Relaxed structures: I4/mmm Ca4As2O(001) on Pnma GeS(100)

4 cells of Ca4As2O(001) on 5 of GeS(100), with [010] along [001]; the film is strained by −0.6% and −2.7% in the plane and +1.0% along its normal. The learned potential PET-MAD placed the film on the substrate, for up to three pairs of terminations. DFT then relaxed up to 6 Å on each side of the interface, with the rest of the substrate held and the rest of the film rigid, and the same atoms of each slab alone.

The interface (24 As, 48 Ca, 50 Ge, 12 O and 50 S atoms), relaxed in r2SCAN+rVV10:
184
Lattice="0 4.4093 0 -18.0104 0 0 0 0 60.48" pbc="T T F"
Ge -15.31 2.646 6.703
Ge -11.707 2.646 6.703
Ge -8.105 2.646 6.703
Ge -4.503 2.646 6.703
Ge -0.901 2.646 6.703
S -17.108 4.247 7.014
S -13.505 4.247 7.014
S -9.903 4.247 7.014
S -6.301 4.247 7.014
S -2.699 4.247 7.014
S -15.305 2.056 9.045
S -11.703 2.056 9.045
S -8.101 2.056 9.045
S -4.499 2.056 9.045
S -0.897 2.056 9.045
Ge -17.107 0.457 9.346
Ge -13.505 0.457 9.346
Ge -9.902 0.457 9.346
Ge -6.3 0.457 9.346
Ge -2.698 0.457 9.346
Ge -15.309 3.83 12.068
Ge -11.707 3.83 12.068
Ge -8.105 3.83 12.068
Ge -4.503 3.83 12.068
Ge -0.901 3.83 12.068
S -17.11 2.235 12.363
S -13.508 2.235 12.363
S -9.906 2.235 12.363
S -6.304 2.235 12.363
S -2.702 2.235 12.363
S -15.309 0.03 14.433
S -11.707 0.03 14.433
S -8.105 0.03 14.433
S -4.503 0.03 14.433
S -0.901 0.03 14.433
Ge -17.11 1.626 14.728
Ge -13.508 1.626 14.728
Ge -9.906 1.626 14.728
Ge -6.304 1.626 14.728
Ge -2.702 1.626 14.728
Ge -15.309 2.784 17.327
Ge -11.707 2.784 17.327
Ge -8.105 2.784 17.327
Ge -4.503 2.784 17.327
Ge -0.901 2.784 17.327
S -17.11 4.379 17.623
S -13.508 4.379 17.623
S -9.906 4.379 17.623
S -6.304 4.379 17.623
S -2.702 4.379 17.623
S -15.309 2.174 19.692
S -11.707 2.174 19.692
S -8.105 2.174 19.692
S -4.503 2.174 19.692
S -0.901 2.174 19.692
Ge -17.11 0.579 19.988
Ge -13.508 0.579 19.988
Ge -9.906 0.579 19.988
Ge -6.304 0.579 19.988
Ge -2.702 0.579 19.988
Ge -15.309 3.83 22.587
Ge -11.707 3.83 22.587
Ge -8.105 3.83 22.587
Ge -4.503 3.83 22.587
Ge -0.901 3.83 22.587
S -17.11 2.235 22.882
S -13.508 2.235 22.882
S -9.906 2.235 22.882
S -6.304 2.235 22.882
S -2.702 2.235 22.882
S -15.309 0.03 24.952
S -11.707 0.03 24.952
S -8.105 0.03 24.952
S -4.503 0.03 24.952
S -0.901 0.03 24.952
Ge -17.11 1.626 25.247
Ge -13.508 1.626 25.247
Ge -9.906 1.626 25.247
Ge -6.304 1.626 25.247
Ge -2.702 1.626 25.247
Ge -11.697 2.821 27.804
Ge -15.425 2.841 27.867
Ge -7.974 2.839 27.867
Ge -4.458 2.85 28.006
Ge -0.943 2.852 28.004
S -13.516 0.001 28.126
S -9.886 0.002 28.126
S -17.128 0.004 28.214
S -6.277 4.408 28.209
S -2.698 4.398 28.219
S -11.703 2.185 30.208
S -15.22 2.21 30.331
S -8.186 2.212 30.339
Ge -13.468 0.578 30.414
Ge -9.935 0.578 30.418
S -4.555 2.216 30.578
S -0.835 2.217 30.568
Ge -16.986 0.632 30.849
Ge -6.424 0.64 30.889
Ge -2.694 0.652 31.007
Ca -13.858 3.118 32.868
Ca -9.517 3.12 32.873
Ca -4.932 3.151 33.16
Ca -0.405 3.154 33.153
As -11.681 0.925 33.626
As -16.191 0.968 33.613
As -7.164 0.972 33.612
As -2.674 0.973 33.688
Ca -13.9 0.952 35.713
Ca -9.462 0.953 35.713
O -4.927 3.162 35.723
O -0.42 3.162 35.722
Ca -4.952 0.958 35.781
Ca -0.392 0.958 35.777
Ca -16.153 3.166 35.754
Ca -11.681 3.155 35.767
Ca -7.205 3.167 35.754
Ca -2.672 3.17 35.781
O -13.931 3.157 35.872
O -9.427 3.158 35.865
As -16.182 0.956 37.867
As -11.679 0.956 37.867
As -7.176 0.956 37.867
As -2.674 0.956 37.867
Ca -13.93 3.161 38.397
Ca -9.428 3.161 38.397
Ca -4.925 3.161 38.397
Ca -0.422 3.161 38.397
Ca -16.182 0.956 40.824
Ca -11.679 0.956 40.824
Ca -7.176 0.956 40.824
Ca -2.674 0.956 40.824
As -13.93 3.161 41.355
As -9.427 3.161 41.355
As -4.925 3.161 41.355
As -0.422 3.161 41.355
O -16.181 0.956 43.487
Ca -13.93 0.957 43.488
O -11.679 0.956 43.487
Ca -9.427 0.957 43.488
O -7.176 0.956 43.487
Ca -4.925 0.957 43.488
O -2.673 0.956 43.487
Ca -0.422 0.957 43.488
Ca -16.182 3.161 43.486
Ca -11.679 3.161 43.486
Ca -7.177 3.161 43.486
Ca -2.674 3.161 43.486
As -13.93 3.161 45.619
As -9.428 3.161 45.619
As -4.925 3.161 45.619
As -0.422 3.161 45.619
Ca -16.182 0.956 46.15
Ca -11.679 0.956 46.15
Ca -7.176 0.956 46.15
Ca -2.674 0.956 46.15
Ca -13.93 3.161 48.576
Ca -9.428 3.161 48.576
Ca -4.925 3.161 48.576
Ca -0.423 3.161 48.576
As -16.181 0.956 49.107
As -11.679 0.956 49.107
As -7.176 0.956 49.107
As -2.674 0.956 49.107
Ca -13.929 0.954 51.226
Ca -9.427 0.954 51.226
Ca -4.924 0.954 51.226
Ca -0.422 0.954 51.226
Ca -16.182 3.159 51.234
Ca -11.679 3.159 51.234
Ca -7.176 3.159 51.234
Ca -2.674 3.159 51.234
O -13.931 3.16 51.281
O -9.428 3.16 51.281
O -4.926 3.16 51.281
O -0.423 3.16 51.281
As -16.182 0.954 53.363
As -11.679 0.954 53.363
As -7.177 0.954 53.363
As -2.674 0.954 53.363
Ca -13.933 3.166 53.78
Ca -9.43 3.166 53.78
Ca -4.927 3.166 53.78
Ca -0.425 3.166 53.78

The strained slab of I4/mmm Ca4As2O(001) alone (24 As, 48 Ca and 12 O atoms), relaxed in r2SCAN+rVV10:
84
Lattice="0 4.4093 0 -18.0104 0 0 0 0 34.56" pbc="T T F"
Ca -13.928 3.173 6.98
Ca -9.429 3.17 6.981
Ca -4.927 3.174 6.981
Ca -0.424 3.175 6.978
As -16.182 0.963 7.396
As -11.679 0.963 7.398
As -7.178 0.962 7.397
As -2.675 0.962 7.396
Ca -13.931 0.964 9.54
Ca -9.427 0.963 9.541
Ca -4.925 0.964 9.54
Ca -0.422 0.966 9.539
Ca -16.181 3.169 9.521
O -13.929 3.168 9.468
Ca -11.678 3.17 9.526
O -9.427 3.167 9.474
Ca -7.176 3.169 9.524
O -4.924 3.169 9.467
Ca -2.673 3.17 9.523
O -0.421 3.169 9.469
As -16.18 0.965 11.668
As -11.678 0.965 11.668
As -7.175 0.965 11.668
As -2.672 0.965 11.668
Ca -13.929 3.17 12.199
Ca -9.426 3.17 12.199
Ca -4.924 3.17 12.199
Ca -0.421 3.17 12.199
Ca -16.18 0.965 14.626
Ca -11.678 0.965 14.626
Ca -7.175 0.965 14.626
Ca -2.672 0.965 14.626
As -13.929 3.17 15.157
As -9.426 3.17 15.157
As -4.923 3.17 15.157
As -0.421 3.17 15.157
O -16.18 0.965 17.289
Ca -13.928 0.965 17.29
O -11.677 0.965 17.289
Ca -9.426 0.965 17.29
O -7.175 0.965 17.289
Ca -4.923 0.965 17.29
O -2.672 0.965 17.289
Ca -0.421 0.965 17.29
Ca -16.18 3.17 17.288
Ca -11.678 3.17 17.288
Ca -7.175 3.17 17.288
Ca -2.673 3.17 17.288
As -13.929 3.17 19.421
As -9.426 3.17 19.421
As -4.924 3.17 19.421
As -0.421 3.17 19.421
Ca -16.18 0.965 19.951
Ca -11.678 0.965 19.951
Ca -7.175 0.965 19.951
Ca -2.672 0.965 19.951
Ca -13.929 3.17 22.378
Ca -9.426 3.17 22.378
Ca -4.924 3.17 22.378
Ca -0.421 3.17 22.378
As -16.18 0.965 22.909
As -11.677 0.965 22.909
As -7.175 0.965 22.909
As -2.672 0.965 22.909
Ca -13.928 0.963 25.027
Ca -9.425 0.963 25.027
Ca -4.923 0.963 25.027
Ca -0.42 0.963 25.027
Ca -16.18 3.168 25.036
Ca -11.678 3.168 25.036
Ca -7.175 3.168 25.036
Ca -2.672 3.168 25.036
O -13.929 3.169 25.083
O -9.427 3.169 25.083
O -4.924 3.169 25.083
O -0.422 3.169 25.083
As -16.18 0.962 27.165
As -11.678 0.962 27.165
As -7.175 0.962 27.165
As -2.673 0.962 27.165
Ca -13.931 3.175 27.582
Ca -9.429 3.175 27.582
Ca -4.926 3.175 27.582
Ca -0.423 3.175 27.582
